Relaxed structures: C2/m SrBi2O4(100) on R-3m NaScO2(10-14)

3 cells of SrBi2O4(100) on 4 of NaScO2(10-14), with [001] along [1-210]; the film is strained by +4.5% and −0.5% in the plane and −1.2% along its normal. The learned potential PET-MAD placed the film on the substrate, for up to three pairs of terminations. DFT then relaxed up to 6 Å on each side of the interface, with the rest of the substrate held and the rest of the film rigid, and the same atoms of each slab alone.

The interface (24 Bi, 32 Na, 112 O, 32 Sc and 12 Sr atoms), relaxed in r2SCAN+rVV10:
212
Lattice="6.31 0 0 0 12.9512 0 0 0 48" pbc="T T F"
Na 1.578 2.211 6.587
Na 4.733 2.211 6.587
O 3.153 4.053 6.623
O 6.308 4.053 6.623
Na 1.578 8.687 6.587
Na 4.733 8.687 6.587
O 3.153 10.529 6.623
O 6.308 10.529 6.623
O 0.001 0.351 6.845
O 3.156 0.351 6.845
Sc 1.576 5.35 6.817
Sc 4.731 5.35 6.817
O 0.001 6.827 6.845
O 3.156 6.827 6.845
Sc 1.576 11.825 6.817
Sc 4.731 11.825 6.817
O 1.577 5.541 8.842
O 4.732 5.541 8.842
O 1.577 12.017 8.842
O 4.732 12.017 8.842
Sc 3.154 0.523 8.936
Sc 6.309 0.523 8.936
Sc 3.154 6.999 8.936
Sc 6.309 6.999 8.936
Na 3.154 3.714 8.973
Na 6.309 3.714 8.973
Na 3.154 10.19 8.973
Na 6.309 10.19 8.973
O 1.578 1.916 9.094
O 4.733 1.916 9.094
O 1.578 8.392 9.094
O 4.733 8.392 9.094
O 0 0.598 11.079
O 3.155 0.598 11.079
O 0 7.073 11.079
O 3.155 7.073 11.079
Sc 1.577 2.028 11.207
Sc 4.732 2.028 11.207
Na 1.577 5.265 11.207
Na 4.732 5.265 11.207
Sc 1.577 8.503 11.207
Sc 4.732 8.503 11.207
Na 1.577 11.741 11.207
Na 4.732 11.741 11.207
O 0 3.458 11.335
O 3.155 3.458 11.335
O 0 9.933 11.335
O 3.155 9.933 11.335
O 1.577 2.135 13.337
O 4.732 2.135 13.337
O 1.577 8.61 13.337
O 4.732 8.61 13.337
Na 0 0.327 13.466
Na 3.155 0.327 13.466
Sc 0 3.565 13.466
Sc 3.155 3.565 13.466
Na 0 6.803 13.466
Na 3.155 6.803 13.466
Sc 0 10.04 13.466
Sc 3.155 10.04 13.466
O 1.577 4.995 13.594
O 4.732 4.995 13.594
O 1.577 11.47 13.594
O 4.732 11.47 13.594
O 0 3.672 15.596
O 3.155 3.672 15.596
O 0 10.147 15.596
O 3.155 10.147 15.596
Na 1.577 1.864 15.725
Na 4.732 1.864 15.725
Sc 1.577 5.102 15.725
Sc 4.732 5.102 15.725
Na 1.577 8.34 15.725
Na 4.732 8.34 15.725
Sc 1.577 11.577 15.725
Sc 4.732 11.577 15.725
O 0 0.056 15.853
O 3.155 0.056 15.853
O 0 6.532 15.853
O 3.155 6.532 15.853
O 1.577 5.209 17.855
O 4.732 5.209 17.855
O 1.577 11.685 17.855
O 4.732 11.685 17.855
Sc 0.001 0.172 17.986
Sc 3.157 0.166 17.977
Na 0.002 3.39 17.989
Na 3.157 3.387 17.993
Sc 3.155 6.632 17.971
Sc 6.309 6.625 17.977
Na 3.154 9.87 17.976
Na 6.308 9.869 17.975
O 1.584 1.581 18.118
O 4.731 1.581 18.118
O 1.576 8.049 18.114
O 4.732 8.047 18.116
O 0.004 0.267 20.104
O 3.159 0.257 20.108
O 0 6.731 20.106
O 3.152 6.738 20.104
Na 1.623 4.918 20.247
Sc 1.577 8.124 20.239
Sc 4.728 8.121 20.243
Na 1.573 11.424 20.202
Na 4.738 11.424 20.202
Sc 1.6 1.675 20.268
Sc 4.721 1.678 20.271
O 0.009 3.127 20.348
Na 4.697 4.919 20.255
O 3.153 9.591 20.343
O 6.306 9.589 20.342
O 3.159 3.096 20.411
O 1.566 8.299 22.336
O 4.729 8.296 22.338
O 1.565 1.796 22.364
O 4.761 1.799 22.362
Sc 0.015 3.291 22.362
Sc 3.147 9.765 22.356
Sc 6.308 9.757 22.355
Na 0.028 6.411 22.489
Na 0.017 12.943 22.527
Na 3.165 12.893 22.512
Sc 3.158 3.238 22.586
O 1.588 4.594 22.627
O 4.744 4.584 22.621
O 1.566 11.068 22.568
O 4.722 11.074 22.579
Na 3.15 6.48 22.656
O 3.202 2.952 24.973
Bi 5.35 2.964 25.41
O 3.156 7.212 25.48
Bi 5.306 7.188 25.462
Bi 5.328 11.562 25.491
Bi 2.516 0.76 25.677
O 4.662 0.824 25.74
Bi 2.457 5.069 25.716
O 4.674 9.374 25.718
Bi 2.51 9.407 25.754
O 3.209 11.571 25.808
O 4.614 5.044 25.883
O 5.844 2.911 27.383
O 5.892 7.249 27.398
O 5.942 11.545 27.429
O 2.401 0.913 27.683
O 2.374 5.006 27.748
O 2.406 9.333 27.756
Sr 4.811 0.775 28.479
Sr 4.787 5.063 28.506
Sr 4.826 9.396 28.501
Sr 1.508 2.927 28.943
Sr 1.535 7.203 28.931
Sr 1.561 11.56 28.915
O 3.948 2.916 29.599
O 3.951 7.237 29.594
O 3.951 11.566 29.591
O 0.431 0.748 30.094
O 0.431 5.065 30.094
O 0.431 9.382 30.094
Bi 4.007 2.931 31.597
Bi 4.007 7.248 31.597
Bi 4.007 11.566 31.597
O 3.309 0.765 31.717
O 1.836 2.914 31.713
O 3.309 5.082 31.717
O 1.836 7.231 31.713
O 3.309 9.399 31.717
O 1.836 11.548 31.713
Bi 1.168 0.749 32.001
Bi 1.168 5.066 32.001
Bi 1.168 9.383 32.001
Bi 4.442 0.763 34.868
Bi 4.442 5.08 34.868
Bi 4.442 9.397 34.868
O 2.3 0.748 35.148
O 2.3 5.065 35.148
O 2.3 9.382 35.148
O 3.777 2.918 35.154
O 3.777 7.235 35.154
O 3.777 11.552 35.154
Bi 1.605 2.894 35.268
Bi 1.605 7.211 35.268
Bi 1.605 11.528 35.268
O 5.179 0.762 36.774
O 5.179 5.079 36.774
O 5.179 9.396 36.774
O 1.643 2.901 37.281
O 1.643 7.218 37.281
O 1.643 11.535 37.281
Sr 4.063 2.911 37.947
Sr 4.063 7.228 37.947
Sr 4.063 11.545 37.947
Sr 0.795 0.748 38.377
Sr 0.795 5.065 38.377
Sr 0.795 9.382 38.377
O 3.232 0.75 39.072
O 3.232 5.067 39.072
O 3.232 9.384 39.072
O 5.993 2.908 39.509
O 5.993 7.225 39.509
O 5.993 11.542 39.509
O 1.02 0.748 41.13
Bi 3.185 0.748 41.084
O 2.495 2.906 41.148
O 1.02 5.065 41.13
Bi 3.185 5.065 41.084
O 2.495 7.223 41.148
O 1.02 9.382 41.13
Bi 3.185 9.382 41.084
O 2.495 11.54 41.148
Bi 0.364 2.907 41.416
Bi 0.364 7.224 41.416
Bi 0.364 11.541 41.416

The strained slab of C2/m SrBi2O4(100) alone (24 Bi, 48 O and 12 Sr atoms), relaxed in r2SCAN+rVV10:
84
Lattice="6.31 0 0 0 12.9512 0 0 0 30.24" pbc="T T F"
Bi 5.235 2.91 7.131
Bi 5.236 7.227 7.131
Bi 5.235 11.544 7.132
O 4.591 0.751 7.439
O 3.116 2.909 7.428
O 4.591 5.068 7.438
O 3.116 7.226 7.428
O 4.591 9.384 7.439
O 3.116 11.543 7.43
Bi 2.426 0.75 7.49
Bi 2.426 5.067 7.489
Bi 2.426 9.385 7.49
O 5.946 2.91 9.025
O 5.945 7.227 9.024
O 5.946 11.544 9.025
O 2.388 0.751 9.496
O 2.388 5.068 9.495
O 2.388 9.384 9.495
Sr 4.826 0.754 10.173
Sr 4.825 5.071 10.173
Sr 4.826 9.388 10.173
Sr 1.557 2.908 10.618
Sr 1.557 7.225 10.618
Sr 1.557 11.542 10.618
O 3.983 2.916 11.275
O 3.983 7.233 11.275
O 3.983 11.55 11.275
O 0.437 0.743 11.779
O 0.437 5.06 11.779
O 0.437 9.377 11.779
Bi 4.013 2.926 13.282
Bi 4.013 7.243 13.282
Bi 4.013 11.56 13.282
O 3.315 0.76 13.401
O 1.842 2.909 13.397
O 3.315 5.077 13.401
O 1.842 7.226 13.397
O 3.315 9.394 13.401
O 1.842 11.543 13.397
Bi 1.175 0.744 13.685
Bi 1.175 5.061 13.685
Bi 1.175 9.378 13.685
Bi 4.448 0.758 16.552
Bi 4.448 5.075 16.552
Bi 4.448 9.392 16.552
O 2.306 0.742 16.833
O 3.784 2.913 16.839
O 2.306 5.059 16.833
O 3.784 7.23 16.839
O 2.306 9.376 16.833
O 3.784 11.547 16.839
Bi 1.612 2.889 16.952
Bi 1.612 7.206 16.952
Bi 1.612 11.523 16.952
O 5.185 0.757 18.458
O 5.185 5.074 18.458
O 5.185 9.391 18.458
O 1.649 2.896 18.966
O 1.649 7.213 18.966
O 1.649 11.53 18.966
Sr 4.069 2.906 19.631
Sr 4.069 7.223 19.631
Sr 4.069 11.54 19.631
Sr 0.801 0.743 20.061
Sr 0.801 5.06 20.061
Sr 0.801 9.377 20.061
O 3.238 0.745 20.757
O 3.238 5.062 20.757
O 3.238 9.379 20.757
O 6 2.903 21.193
O 6 7.22 21.193
O 6 11.537 21.193
O 1.027 0.743 22.815
Bi 3.191 0.743 22.768
O 2.501 2.901 22.832
O 1.027 5.059 22.815
Bi 3.191 5.06 22.768
O 2.501 7.218 22.832
O 1.027 9.377 22.815
Bi 3.191 9.377 22.768
O 2.501 11.535 22.832
Bi 0.371 2.902 23.1
Bi 0.371 7.219 23.1
Bi 0.371 11.536 23.1
